Relaxed structures: Sb on CdSe(10-10)

The contact is strained to fit the semiconductor's face, in one or more orientations, and the learned potential PET-MAD chose the terminations. DFT then relaxed each cell, with the semiconductor's middle held.

A periodic cell with two interfaces (Cd28Sb32Se28), relaxed in r2SCAN:
88
Lattice="4.3461 7.0889 0 -4.3461 7.0889 0 0.0087 -1.9131 43.3149" pbc="T T T"
Se 0 0.879 0.627
Cd 0 3.544 0.627
Se 0 7.968 0.627
Cd 0 10.633 0.627
Cd 0 0 3.136
Se 0 4.424 3.136
Cd 0 7.089 3.136
Se 0 11.513 3.136
Cd -2.173 3.544 4.391
Cd 2.173 3.544 4.391
Se -2.173 7.968 4.391
Se 2.173 7.968 4.391
Se -2.17 4.411 6.899
Se 2.176 4.411 6.899
Cd -2.17 7.072 6.889
Cd 2.176 7.072 6.889
Se 0.003 0.856 8.131
Cd 0.003 3.515 8.136
Se 0.003 7.945 8.131
Cd 0.003 10.604 8.136
Se 0.002 4.391 10.647
Se 0.002 11.48 10.647
Cd 0.003 0.011 10.652
Cd 0.003 7.1 10.652
Cd -2.171 3.313 11.706
Cd 2.175 3.313 11.706
Se -2.17 7.804 11.981
Se 2.176 7.804 11.981
Sb -2.171 4.615 14.486
Sb 2.175 4.615 14.486
Sb 0.003 1.276 14.582
Sb 0.003 8.365 14.582
Sb 0.002 5.841 15.923
Sb 0.002 12.93 15.923
Sb -2.17 9.391 16.228
Sb 2.176 9.391 16.228
Sb -2.171 6.834 18.707
Sb 2.175 6.834 18.707
Sb 0.003 3.336 18.757
Sb 0.003 10.424 18.757
Sb 0.002 0.884 20.235
Sb 0.003 7.973 20.235
Sb -2.17 4.443 20.32
Sb 2.176 4.443 20.32
Sb 0.003 5.559 22.768
Sb -2.171 9.104 22.792
Sb 2.176 9.104 22.792
Sb 0.003 12.647 22.768
Sb 0.002 3.144 24.329
Sb -2.17 6.675 24.327
Sb 2.176 6.675 24.327
Sb 0.002 10.233 24.329
Sb 0.007 0.552 27.021
Sb 0.007 7.641 27.021
Sb -2.166 4.024 27.239
Sb 2.18 4.024 27.239
Sb 0.007 5.277 28.655
Sb -2.165 8.648 28.69
Sb 2.181 8.649 28.69
Sb 0.007 12.366 28.655
Se 0.004 2.365 31.336
Se 0.004 9.454 31.336
Cd 0.004 4.946 31.651
Cd 0.004 12.035 31.651
Se -2.169 6.055 32.66
Se 2.177 6.055 32.66
Cd -2.169 8.764 32.667
Cd 2.178 8.764 32.667
Se -2.167 2.504 35.191
Se 2.179 2.504 35.191
Cd -2.168 5.165 35.169
Cd 2.178 5.165 35.169
Se 0.005 -1.039 36.414
Cd 0.007 1.621 36.425
Se 0.005 6.05 36.414
Cd 0.007 8.71 36.425
Se 0.009 2.511 38.924
Cd 0.009 5.175 38.924
Se 0.009 9.6 38.924
Cd 0.009 12.264 38.924
Se -2.164 6.055 40.178
Se 2.182 6.055 40.178
Cd -2.164 8.72 40.178
Cd 2.182 8.72 40.178
Se -2.164 2.511 42.688
Se 2.182 2.511 42.688
Cd -2.164 5.175 42.688
Cd 2.182 5.175 42.688
